Relaxed structures from a DFT study of AlMe2Cl adsorbed on α-cristobalite SiO2(101) with 4.9 OCH3 per nm²

They can include metastable forms and reference structures, such as a clean host or a free molecule. Learned potentials proposed many of the starting structures, and made any amorphous part.

A slab (AlC10ClH38O64Si32), relaxed in r2SCAN+rVV10 with the first 40 atoms held:
146
Lattice="12.8567 0 0 -2.0524 12.6918 0 0 0 31" pbc="T T F"
H 7.08 2.814 5
H 3.353 5.987 5
H -0.375 9.16 5
H 8.755 12.333 5
H 1.73 0.184 5.474
H 10.859 3.357 5.474
H 7.132 6.53 5.474
H 3.405 9.703 5.474
O 5.86 1.102 6.332
O 2.133 4.275 6.332
O 11.262 7.448 6.332
O 7.535 10.621 6.332
Si 6.589 2.542 6.355
Si 2.862 5.715 6.355
Si -0.866 8.888 6.355
Si 8.264 12.061 6.355
Si 2.254 0.294 6.843
O 9.267 0.518 6.773
Si 11.383 3.467 6.843
O 5.539 3.691 6.773
Si 7.656 6.64 6.843
O 1.812 6.864 6.773
Si 3.929 9.813 6.843
O 10.941 10.037 6.773
O 0 2.816 6.898
O 9.129 5.989 6.898
O 5.402 9.162 6.898
O 1.675 12.335 6.898
Si 5.232 0.017 7.345
O 2.383 1.84 7.29
Si 1.505 3.19 7.345
O 11.512 5.013 7.29
Si 10.634 6.363 7.345
O 7.785 8.186 7.29
Si 6.907 9.536 7.345
O 4.058 11.358 7.29
O 7.806 2.577 7.414
O 4.078 5.75 7.414
O 0.351 8.923 7.414
O 9.48 12.096 7.414
Si 9.108 1.721 7.843
Si 5.375 4.891 7.84
Si 1.65 8.064 7.847
Si 10.773 11.236 7.839
O 10.407 2.679 7.864
O 6.678 5.846 7.865
O 2.952 9.022 7.865
O -0.774 12.184 7.867
O 1.532 3.836 8.825
O 10.669 7.007 8.827
O 6.947 10.162 8.834
O 5.275 0.62 8.854
O 8.946 1.129 9.335
O 5.167 4.265 9.31
O 1.467 7.474 9.337
O 10.514 10.623 9.307
Si 4.709 0.364 10.347
O 0.245 2.129 10.309
Si 0.985 3.564 10.319
O 9.346 5.333 10.314
Si 10.114 6.752 10.32
O 5.611 8.498 10.346
Si 6.403 9.9 10.327
O 1.889 11.636 10.338
O -0.052 4.72 10.748
O 9.088 7.925 10.732
O 5.377 11.089 10.724
Si 9.571 1.333 10.815
O 3.707 1.547 10.774
O 7.277 3.764 10.84
Si 5.812 4.439 10.78
Si 2.066 7.627 10.832
O -0.234 10.074 10.773
Si -1.69 10.777 10.772
O 11.025 0.656 10.94
O 3.545 6.99 10.924
O 9.695 2.886 11.218
O 5.961 6.002 11.151
O -1.492 12.329 11.159
Si 12.562 1 11.333
Si 8.767 4.208 11.309
Si 5.073 7.337 11.331
O 2.163 9.188 11.265
Si 1.232 10.513 11.287
O 5.909 0.35 11.449
O 2.221 3.616 11.357
O 11.331 6.782 11.381
O 7.604 9.955 11.399
O 8.538 0.599 11.824
Si 3.511 2.773 11.823
O 4.839 3.702 11.833
Si -0.24 5.916 11.829
O 1.087 6.85 11.847
Si 8.899 9.096 11.838
Si 5.241 12.294 11.779
O 10.217 10.045 11.851
H 3.676 10.393 12.677
O -0.111 1.551 12.837
O 8.776 4.819 12.803
O 1.16 11.147 12.778
O 5.203 7.859 12.856
O 3.224 2.283 13.33
O -0.526 5.391 13.324
O 8.618 8.544 13.322
O 5.205 11.66 13.326
H 8.439 11.856 13.52
C 4.109 10.734 13.613
H 0.631 3.71 13.733
H -0.473 10.264 13.722
H 1.517 0.679 13.775
H 9.748 6.865 13.804
H 4.315 0.608 13.89
C 0.442 0.786 13.913
H 7.435 3.64 13.89
C 8.459 4.022 13.947
H 4.919 6.098 13.948
H 6.594 6.713 13.885
C 5.542 6.998 13.946
C 0.596 10.436 13.877
H 10.286 0.851 13.992
H 5.188 2.149 14.036
H 9.145 3.177 14.037
H 1.094 9.471 14.02
H 10.772 12.499 13.979
C 0.446 4.712 14.121
H 1.386 5.27 14.147
C 9.588 7.891 14.142
H 10.541 8.427 14.124
H 4.526 9.883 14.137
C 4.218 1.665 14.15
H 3.37 11.259 14.213
C 8.094 12.513 14.326
H 0.245 1.332 14.835
H 8.554 4.652 14.83
H 0.729 11.043 14.773
H 5.373 7.551 14.87
Al 6.296 12.054 14.912
H 0.046 4.64 15.132
H 3.902 1.753 15.189
H 9.203 7.887 15.162
H 8.769 12.354 15.174
H 6.542 9.562 15.444
Cl 7.2 1.027 15.699
C 6.157 10.428 15.995
H 5.164 10.178 16.375
H 6.805 10.546 16.871

A slab (AlC10ClH38O64Si32), relaxed in r2SCAN+rVV10 with the first 40 atoms held:
146
Lattice="12.8567 0 0 -2.0524 12.6918 0 0 0 31" pbc="T T F"
H 7.08 2.814 5
H 3.353 5.987 5
H -0.375 9.16 5
H 8.755 12.333 5
H 1.73 0.184 5.474
H 10.859 3.357 5.474
H 7.132 6.53 5.474
H 3.405 9.703 5.474
O 5.86 1.102 6.332
O 2.133 4.275 6.332
O 11.262 7.448 6.332
O 7.535 10.621 6.332
Si 6.589 2.542 6.355
Si 2.862 5.715 6.355
Si -0.866 8.888 6.355
Si 8.264 12.061 6.355
Si 2.254 0.294 6.843
O 9.267 0.518 6.773
Si 11.383 3.467 6.843
O 5.539 3.691 6.773
Si 7.656 6.64 6.843
O 1.812 6.864 6.773
Si 3.929 9.813 6.843
O 10.941 10.037 6.773
O 0 2.816 6.898
O 9.129 5.989 6.898
O 5.402 9.162 6.898
O 1.675 12.335 6.898
Si 5.232 0.017 7.345
O 2.383 1.84 7.29
Si 1.505 3.19 7.345
O 11.512 5.013 7.29
Si 10.634 6.363 7.345
O 7.785 8.186 7.29
Si 6.907 9.536 7.345
O 4.058 11.358 7.29
O 7.806 2.577 7.414
O 4.078 5.75 7.414
O 0.351 8.923 7.414
O 9.48 12.096 7.414
Si 9.105 1.718 7.842
Si 5.379 4.892 7.847
Si 1.651 8.069 7.843
Si 10.772 11.232 7.84
O 10.408 2.675 7.865
O 6.681 5.847 7.865
O 2.955 9.02 7.865
O -0.779 12.189 7.866
O 5.277 0.637 8.84
O 10.667 7.015 8.825
O 6.949 10.193 8.817
O 1.516 3.79 8.85
O 8.911 1.119 9.325
O 5.198 4.303 9.34
O 1.468 7.492 9.34
O 10.535 10.578 9.293
Si 4.74 0.366 10.339
O 9.444 5.284 10.314
Si 10.142 6.739 10.324
O 5.739 8.469 10.33
Si 6.444 9.922 10.323
O 1.951 11.624 10.349
O 0.243 2.121 10.448
Si 1.017 3.527 10.361
O 3.708 1.539 10.748
O -0.156 10.062 10.71
Si -1.627 10.721 10.743
O 11.024 0.589 10.845
Si 9.561 1.266 10.796
Si 5.832 4.46 10.821
O -0.017 4.701 10.793
O 3.594 6.999 10.847
Si 2.128 7.664 10.806
O 9.095 7.863 10.795
O 5.391 11.063 10.754
O 7.309 3.806 10.887
O -1.458 12.286 11.094
O 9.707 2.822 11.216
Si 12.536 0.896 11.336
Si 8.826 4.177 11.31
O 5.958 6.008 11.26
Si 5.098 7.376 11.322
O 2.245 9.202 11.274
O 7.69 10 11.343
Si 1.28 10.507 11.308
O 5.954 0.407 11.411
O 2.256 3.592 11.392
O 11.398 6.804 11.351
O 8.581 0.521 11.835
Si 3.554 2.731 11.834
Si -0.16 5.965 11.774
O 1.166 6.858 11.831
Si 8.935 9.1 11.84
O 10.298 9.981 11.832
Si 5.219 12.261 11.833
O 4.868 3.677 11.854
H 11.534 3.647 12.804
O 8.947 4.801 12.797
O 5.125 8.017 12.804
O 1.011 11.058 12.794
O 12.58 1.266 12.908
O 3.308 2.156 13.321
O -0.373 5.432 13.343
O 8.584 8.63 13.335
O 4.991 11.735 13.338
H 0.314 3.47 13.502
C -0.63 4.003 13.56
H 9.798 6.976 13.728
H -0.326 8.54 13.674
H 2.426 12.251 13.721
H -0.917 12.628 13.673
H 6.168 10.067 13.751
C 1.94 11.284 13.847
C 0.18 0.39 13.941
H 3.526 7.269 13.907
H 2.709 10.509 13.871
H 8.942 3.09 13.991
C 8.555 4.114 13.984
H 5.041 6.343 14.045
C 4.616 7.347 13.953
H 5.206 1.893 14.145
H 7.464 4.084 14.064
C 6.005 11.085 14.109
H 6.946 11.639 14.061
H 10.249 12.294 14.127
C 9.456 7.899 14.201
H 1.357 8.513 14.155
C 4.215 2.269 14.413
H 11.783 3.909 14.547
H 2.429 5.102 14.459
C 0.351 8.234 14.478
H 10.317 8.507 14.483
H 4.297 3.308 14.74
H 0.302 0.987 14.845
H 8.967 4.657 14.833
H 4.894 7.93 14.831
H 1.386 11.268 14.785
Al 0.242 6.342 14.954
H 8.895 7.644 15.098
H 5.662 11.058 15.143
H 3.818 1.672 15.233
H 0.105 8.858 15.344
C 1.846 5.29 15.37
H 1.614 4.315 15.808
H 2.51 5.802 16.074
Cl 11.421 5.923 16.27

A slab (AlC10ClH38O64Si32), relaxed in r2SCAN+rVV10 with the first 40 atoms held:
146
Lattice="12.8567 0 0 -2.0524 12.6918 0 0 0 31" pbc="T T F"
H 7.08 2.814 5
H 3.353 5.987 5
H -0.375 9.16 5
H 8.755 12.333 5
H 1.73 0.184 5.474
H 10.859 3.357 5.474
H 7.132 6.53 5.474
H 3.405 9.703 5.474
O 5.86 1.102 6.332
O 2.133 4.275 6.332
O 11.262 7.448 6.332
O 7.535 10.621 6.332
Si 6.589 2.542 6.355
Si 2.862 5.715 6.355
Si -0.866 8.888 6.355
Si 8.264 12.061 6.355
Si 2.254 0.294 6.843
O 9.267 0.518 6.773
Si 11.383 3.467 6.843
O 5.539 3.691 6.773
Si 7.656 6.64 6.843
O 1.812 6.864 6.773
Si 3.929 9.813 6.843
O 10.941 10.037 6.773
O 0 2.816 6.898
O 9.129 5.989 6.898
O 5.402 9.162 6.898
O 1.675 12.335 6.898
Si 5.232 0.017 7.345
O 2.383 1.84 7.29
Si 1.505 3.19 7.345
O 11.512 5.013 7.29
Si 10.634 6.363 7.345
O 7.785 8.186 7.29
Si 6.907 9.536 7.345
O 4.058 11.358 7.29
O 7.806 2.577 7.414
O 4.078 5.75 7.414
O 0.351 8.923 7.414
O 9.48 12.096 7.414
Si 9.107 1.723 7.845
Si 5.37 4.886 7.84
Si 1.65 8.065 7.842
Si 10.78 11.238 7.845
O 10.409 2.677 7.864
O 6.675 5.843 7.866
O 2.953 9.022 7.865
O -0.774 12.193 7.865
O 5.265 0.668 8.825
O 1.544 3.846 8.818
O 10.675 6.985 8.839
O 6.915 10.136 8.85
O 8.942 1.147 9.345
O 5.13 4.234 9.294
O 1.458 7.469 9.327
O 10.595 10.64 9.333
Si 4.726 0.399 10.32
O 0.277 2.152 10.324
Si 1.018 3.587 10.319
Si 10.13 6.729 10.338
O 1.967 11.64 10.314
O 9.383 5.301 10.357
Si 6.411 9.884 10.362
O 5.637 8.478 10.456
O 7.285 3.721 10.725
Si 5.815 4.382 10.748
O -0.016 4.749 10.741
O 9.108 7.913 10.739
Si 9.584 1.332 10.82
O 3.681 1.53 10.778
Si 2.103 7.624 10.8
Si -1.623 10.81 10.809
O 5.379 11.063 10.785
O 11.047 0.666 10.902
O 3.562 6.944 10.857
O -0.153 10.141 10.882
O 5.987 5.947 11.096
O 2.253 9.182 11.214
O -1.474 12.365 11.213
Si 12.566 1.032 11.335
O 9.694 2.877 11.269
O 2.259 3.647 11.348
Si 8.722 4.175 11.315
Si 5.076 7.251 11.344
Si 1.36 10.528 11.308
O 5.975 0.462 11.355
O 11.343 6.773 11.411
O 7.648 9.955 11.395
O 8.6 0.536 11.83
Si 3.514 2.757 11.832
O 4.871 3.647 11.832
Si -0.193 5.937 11.829
O 1.115 6.891 11.84
Si 8.952 9.1 11.831
Si 5.231 12.324 11.77
O 10.26 10.055 11.853
O -0.185 1.622 12.834
O 8.454 4.724 12.801
H 4.076 10.001 12.804
O 1.465 11.152 12.797
O 5.125 7.62 12.915
O 3.163 2.264 13.323
O -0.423 5.401 13.33
O 8.714 8.515 13.315
O 5.024 11.787 13.339
H 5.721 9.829 13.484
H 6.528 6.26 13.645
C 4.776 10.358 13.554
H 4.405 0.633 13.725
H 7.12 2.215 13.661
H 0.79 3.754 13.72
H 9.867 5.931 13.713
H 1.018 0.278 13.867
H 10.148 4.189 13.889
C 9.381 4.965 13.852
C 0.097 0.851 13.999
C 5.611 6.766 13.953
H 1.544 9.435 13.981
C 1.11 10.44 13.982
C 0.591 4.756 14.102
H 1.518 5.336 14.089
H 0.023 10.358 14.068
H 12.126 0.175 14.23
C 4.05 1.553 14.192
H 8.801 2.182 14.154
H 4.856 6.021 14.215
H 10.608 8.271 14.153
C 9.615 8.65 14.411
H 7.888 11.614 14.402
C 7.791 1.909 14.469
H 4.903 2.176 14.467
H 4.344 10.258 14.546
H 9.692 9.695 14.72
H 0.23 1.545 14.829
H 8.825 4.964 14.789
H 5.817 7.391 14.822
H 1.503 10.996 14.833
Al 7.704 0.016 14.94
H 3.495 1.296 15.093
H 0.229 4.689 15.128
H 9.215 8.066 15.239
H 7.54 2.532 15.334
C 7.286 11.69 15.317
H 7.098 10.67 15.665
H 7.911 12.173 16.074
Cl 3.993 12.262 16.273

A slab (AlC10ClH38O64Si32), relaxed in r2SCAN+rVV10 with the first 40 atoms held:
146
Lattice="12.8567 0 0 -2.0524 12.6918 0 0 0 31" pbc="T T F"
H 7.08 2.814 5
H 3.353 5.987 5
H -0.375 9.16 5
H 8.755 12.333 5
H 1.73 0.184 5.474
H 10.859 3.357 5.474
H 7.132 6.53 5.474
H 3.405 9.703 5.474
O 5.86 1.102 6.332
O 2.133 4.275 6.332
O 11.262 7.448 6.332
O 7.535 10.621 6.332
Si 6.589 2.542 6.355
Si 2.862 5.715 6.355
Si -0.866 8.888 6.355
Si 8.264 12.061 6.355
Si 2.254 0.294 6.843
O 9.267 0.518 6.773
Si 11.383 3.467 6.843
O 5.539 3.691 6.773
Si 7.656 6.64 6.843
O 1.812 6.864 6.773
Si 3.929 9.813 6.843
O 10.941 10.037 6.773
O 0 2.816 6.898
O 9.129 5.989 6.898
O 5.402 9.162 6.898
O 1.675 12.335 6.898
Si 5.232 0.017 7.345
O 2.383 1.84 7.29
Si 1.505 3.19 7.345
O 11.512 5.013 7.29
Si 10.634 6.363 7.345
O 7.785 8.186 7.29
Si 6.907 9.536 7.345
O 4.058 11.358 7.29
O 7.806 2.577 7.414
O 4.078 5.75 7.414
O 0.351 8.923 7.414
O 9.48 12.096 7.414
Si 9.106 1.722 7.842
Si 5.371 4.889 7.84
Si 1.651 8.064 7.845
Si 10.776 11.238 7.841
O 10.409 2.676 7.865
O 6.678 5.841 7.866
O 2.951 9.024 7.865
O -0.773 12.189 7.866
O 5.274 0.647 8.836
O 1.548 3.833 8.826
O 10.685 6.964 8.844
O 6.93 10.162 8.844
O 8.928 1.131 9.332
O 5.124 4.259 9.302
O 1.475 7.47 9.334
O 10.552 10.641 9.321
Si 4.731 0.36 10.326
O 0.291 2.121 10.321
Si 1.026 3.558 10.327
Si 10.146 6.706 10.344
O 5.662 8.422 10.312
Si 6.423 9.842 10.344
O 1.95 11.613 10.312
O 9.413 5.273 10.395
O 7.286 3.721 10.7
O 9.115 7.885 10.718
Si 9.578 1.295 10.804
O 3.697 1.5 10.783
Si 5.818 4.386 10.754
O -0.01 4.714 10.76
Si 2.105 7.619 10.816
O -0.191 10.102 10.805
Si -1.656 10.789 10.79
O 5.368 10.982 10.826
O 11.043 0.629 10.864
O 3.575 6.966 10.896
O 5.98 5.94 11.156
O 2.215 9.177 11.249
O -1.484 12.336 11.218
Si 12.553 1.005 11.32
O 9.685 2.836 11.262
Si 8.722 4.139 11.318
Si 5.106 7.284 11.318
Si 1.297 10.509 11.284
O 5.965 0.375 11.382
O 2.263 3.605 11.364
O 11.365 6.764 11.41
O 7.634 9.879 11.405
O 8.6 0.488 11.808
Si 3.533 2.73 11.832
O 4.885 3.623 11.826
Si -0.185 5.913 11.837
O 1.13 6.856 11.845
Si 8.955 9.051 11.833
O 10.246 10.031 11.844
Si 5.244 12.263 11.787
O -0.234 1.612 12.814
O 8.419 4.638 12.818
O 5.222 7.824 12.832
H 3.977 10.13 12.78
O 1.28 11.145 12.777
O 3.237 2.233 13.337
O -0.428 5.389 13.341
O 8.79 8.412 13.301
O 5.089 11.8 13.386
H 9.86 5.897 13.617
H 6.501 6.383 13.634
H 0.708 3.692 13.743
H -0.381 10.315 13.725
C 4.288 10.615 13.701
H 4.309 0.518 13.807
C 9.355 4.958 13.842
C 0.693 10.457 13.879
H 11.724 0.107 13.961
C 12.563 0.807 13.992
H 7.846 2.26 14.05
H 10.099 4.168 13.953
C 5.792 7.149 13.954
H 1.162 9.479 14.028
H 0.642 0.256 14.114
C 4.192 1.55 14.146
H 9.518 1.724 14.079
H 5.164 2.052 14.122
C 0.566 4.71 14.111
H 1.52 5.243 14.073
H 10.66 8.024 14.127
H 4.921 9.938 14.268
H 3.428 10.936 14.278
C 9.727 8.544 14.366
H 4.996 6.689 14.545
C 8.571 1.672 14.622
H 6.321 7.888 14.556
H 9.934 9.595 14.574
H 12.427 1.475 14.842
H 8.799 5.059 14.774
H 0.845 11.065 14.772
Al 5.951 12.533 14.987
H 0.216 4.679 15.142
Cl 7.588 11.114 15.131
H 3.821 1.552 15.171
H 9.282 8.094 15.253
H 8.715 2.197 15.573
H 3.616 12.673 16.106
C 4.59 12.247 16.37
H 4.427 11.199 16.632
H 6.955 0.06 17.29

A slab (AlC10ClH38O64Si32), relaxed in r2SCAN+rVV10 with the first 40 atoms held:
146
Lattice="12.8567 0 0 -2.0524 12.6918 0 0 0 31" pbc="T T F"
H 7.08 2.814 5
H 3.353 5.987 5
H -0.375 9.16 5
H 8.755 12.333 5
H 1.73 0.184 5.474
H 10.859 3.357 5.474
H 7.132 6.53 5.474
H 3.405 9.703 5.474
O 5.86 1.102 6.332
O 2.133 4.275 6.332
O 11.262 7.448 6.332
O 7.535 10.621 6.332
Si 6.589 2.542 6.355
Si 2.862 5.715 6.355
Si -0.866 8.888 6.355
Si 8.264 12.061 6.355
Si 2.254 0.294 6.843
O 9.267 0.518 6.773
Si 11.383 3.467 6.843
O 5.539 3.691 6.773
Si 7.656 6.64 6.843
O 1.812 6.864 6.773
Si 3.929 9.813 6.843
O 10.941 10.037 6.773
O 0 2.816 6.898
O 9.129 5.989 6.898
O 5.402 9.162 6.898
O 1.675 12.335 6.898
Si 5.232 0.017 7.345
O 2.383 1.84 7.29
Si 1.505 3.19 7.345
O 11.512 5.013 7.29
Si 10.634 6.363 7.345
O 7.785 8.186 7.29
Si 6.907 9.536 7.345
O 4.058 11.358 7.29
O 7.806 2.577 7.414
O 4.078 5.75 7.414
O 0.351 8.923 7.414
O 9.48 12.096 7.414
Si 9.101 1.718 7.842
Si 1.649 8.065 7.849
Si 10.775 11.237 7.841
O 10.409 2.667 7.871
Si 5.378 4.896 7.856
O 6.687 5.84 7.861
O 2.953 9.019 7.864
O -0.775 12.19 7.867
O 5.273 0.632 8.848
O 1.524 3.809 8.837
O 10.68 6.967 8.84
O 6.986 10.182 8.821
O 8.861 1.115 9.322
O 1.437 7.495 9.342
O 10.538 10.636 9.318
O 5.184 4.355 9.365
O 5.711 8.299 10.105
O 1.868 11.576 10.228
Si 4.685 0.304 10.316
O 0.208 2.095 10.311
Si 0.961 3.528 10.323
O 9.396 5.217 10.309
Si 10.111 6.671 10.32
Si 6.398 9.748 10.254
O 9.058 7.831 10.696
O 5.267 10.845 10.666
Si 9.456 1.213 10.816
O 3.687 1.471 10.791
O -0.063 4.692 10.752
Si 2.037 7.649 10.838
Si -1.738 10.775 10.814
O 10.938 0.585 10.877
Si 5.757 4.499 10.876
O 3.518 7.028 10.905
O -0.268 10.116 10.898
O 7.236 3.855 10.961
Si 12.444 0.995 11.311
O 9.54 2.738 11.329
Si 5.034 7.432 11.316
O 2.13 9.201 11.291
Si 1.234 10.544 11.304
O -1.595 12.326 11.253
O 5.894 0.224 11.411
O 2.183 3.537 11.376
Si 8.768 4.166 11.364
O 5.835 6.024 11.394
O 11.31 6.736 11.401
O 7.543 9.826 11.386
Si 5.159 12.046 11.708
O 8.491 0.328 11.786
Si 3.479 2.699 11.832
O 4.795 3.632 11.843
Si -0.243 5.891 11.834
O 1.069 6.839 11.842
Si 8.864 8.992 11.814
O 10.142 9.993 11.828
O 5.116 8.324 12.63
O 1.29 11.285 12.741
O 12.483 1.633 12.8
O 8.931 4.813 12.834
O 5.02 11.318 13.222
O 3.177 2.183 13.335
O -0.506 5.344 13.329
O 8.622 8.403 13.28
H -0.536 10.64 13.53
H 4.024 5.711 13.629
C 0.267 11.355 13.727
H -0.147 12.366 13.738
H 4.426 0.611 13.848
H 0.733 3.737 13.795
C 11.889 0.983 13.917
H 10.799 1.076 13.88
H 9.956 6.936 13.888
Al 4.83 9.441 13.905
H 6.82 0.554 13.992
C 9.18 4.088 14.03
H 6.226 4.539 14.037
H 2.295 9.059 14.038
H 10.098 12.612 13.951
H 8.563 3.184 14.087
H 10.236 3.813 14.085
C 0.51 4.749 14.139
H 1.425 5.347 14.119
C 4.164 1.618 14.184
H 5.061 2.245 14.211
C 9.595 7.919 14.195
H 6.409 6.271 14.279
H 10.445 8.606 14.262
C 5.117 12.272 14.332
C 4.395 5.532 14.641
C 5.909 5.378 14.66
C 3.071 9.387 14.732
H 0.704 11.123 14.699
H 6.152 12.317 14.659
H 12.256 1.468 14.821
H 8.927 4.734 14.87
H 3.894 4.634 15.013
H 2.752 10.348 15.144
H 4.482 11.911 15.137
H 3.748 1.561 15.191
H 0.135 4.713 15.161
H 9.115 7.851 15.171
H 4.075 6.371 15.263
Cl 6.407 9.489 15.355
H 3.09 8.682 15.569
H 6.273 5.199 15.675

A slab (AlC10ClH38O64Si32), relaxed in r2SCAN+rVV10 with the first 40 atoms held:
146
Lattice="12.8567 0 0 -2.0524 12.6918 0 0 0 31" pbc="T T F"
H 7.08 2.814 5
H 3.353 5.987 5
H -0.375 9.16 5
H 8.755 12.333 5
H 1.73 0.184 5.474
H 10.859 3.357 5.474
H 7.132 6.53 5.474
H 3.405 9.703 5.474
O 5.86 1.102 6.332
O 2.133 4.275 6.332
O 11.262 7.448 6.332
O 7.535 10.621 6.332
Si 6.589 2.542 6.355
Si 2.862 5.715 6.355
Si -0.866 8.888 6.355
Si 8.264 12.061 6.355
Si 2.254 0.294 6.843
O 9.267 0.518 6.773
Si 11.383 3.467 6.843
O 5.539 3.691 6.773
Si 7.656 6.64 6.843
O 1.812 6.864 6.773
Si 3.929 9.813 6.843
O 10.941 10.037 6.773
O 0 2.816 6.898
O 9.129 5.989 6.898
O 5.402 9.162 6.898
O 1.675 12.335 6.898
Si 5.232 0.017 7.345
O 2.383 1.84 7.29
Si 1.505 3.19 7.345
O 11.512 5.013 7.29
Si 10.634 6.363 7.345
O 7.785 8.186 7.29
Si 6.907 9.536 7.345
O 4.058 11.358 7.29
O 7.806 2.577 7.414
O 4.078 5.75 7.414
O 0.351 8.923 7.414
O 9.48 12.096 7.414
Si 5.376 4.891 7.846
Si 1.649 8.065 7.839
Si 10.779 11.236 7.848
Si 9.112 1.716 7.855
O 10.403 2.685 7.862
O 6.679 5.846 7.868
O 2.952 9.021 7.866
O -0.774 12.191 7.862
O 5.268 0.671 8.818
O 1.521 3.865 8.816
O 10.635 6.995 8.833
O 6.897 10.178 8.828
O 5.171 4.295 9.338
O 1.447 7.444 9.312
O 10.594 10.627 9.33
O 8.994 1.117 9.352
O 0.154 2.138 10.187
Si 4.682 0.403 10.29
Si 0.884 3.571 10.267
O 9.243 5.378 10.349
Si 10.054 6.779 10.322
Si 6.335 9.947 10.323
O 1.867 11.675 10.283
O 5.582 8.514 10.355
O 3.623 1.574 10.659
O -0.139 4.736 10.71
O 9.053 7.977 10.724
O 5.307 11.12 10.741
Si 5.745 4.47 10.839
Si 2.042 7.636 10.799
Si -1.665 10.837 10.822
Si 9.534 1.327 10.871
O 3.508 6.974 10.925
O 7.203 3.806 10.99
O -0.2 10.164 10.95
O 11.006 0.725 11.133
O 9.621 2.902 11.223
O 5.887 6.023 11.248
O 2.2 9.197 11.166
O -1.513 12.401 11.159
Si 1.329 10.548 11.31
O 5.879 0.497 11.364
Si 12.573 1.09 11.364
O 2.092 3.602 11.359
Si 8.726 4.233 11.362
O 11.281 6.809 11.375
Si 5.014 7.382 11.356
O 7.568 10.029 11.359
Si 3.404 2.764 11.71
O 8.484 0.575 11.844
O 4.708 3.701 11.842
Si -0.277 5.935 11.784
O 1.029 6.895 11.813
Si 8.86 9.173 11.803
O 10.188 10.096 11.849
Si 5.117 12.321 11.817
O 0.114 1.751 12.756
O 1.536 11.147 12.796
O 8.848 4.817 12.869
O 5.106 7.96 12.863
O 3.058 2.1 13.213
O -0.472 5.323 13.268
O 8.512 8.635 13.287
O 4.753 11.807 13.299
H 6.344 10.471 13.616
H 4.3 0.495 13.713
H 5.076 2.112 13.745
H 9.357 12.003 13.697
H 6.389 6.587 13.762
H 9.756 7.039 13.751
H 2.44 9.55 13.77
H 10.258 3.705 13.914
C 4.182 1.541 13.983
Al 1.278 1.839 14.03
C 9.213 4.014 13.991
C 5.543 7.234 14.006
C 1.703 10.336 13.955
H 8.58 3.125 14.067
C 5.501 10.932 14.138
H 7.757 12.611 14.108
H -0.726 7.204 14.153
C 9.447 8.007 14.153
H 10.322 8.646 14.303
H 0.75 9.892 14.254
C -0.409 6.187 14.401
H 4.725 6.631 14.41
H 4.834 10.141 14.483
C 8.745 12.39 14.514
H 11.245 0.643 14.829
H 1.584 4.241 14.811
H 0.608 6.222 14.793
H 5.862 7.957 14.757
H 2.052 10.978 14.763
H 9.078 4.62 14.887
H 3.932 1.646 15.035
H 5.877 11.492 14.995
Cl -0.559 12.612 14.968
H 8.958 7.854 15.116
H 11.785 5.79 15.171
C 1.22 3.322 15.276
H 8.251 10.447 15.341
H 0.204 3.52 15.627
C 8.686 11.396 15.663
H 9.686 11.191 16.048
H 1.833 3.128 16.161
H 8.084 11.774 16.494
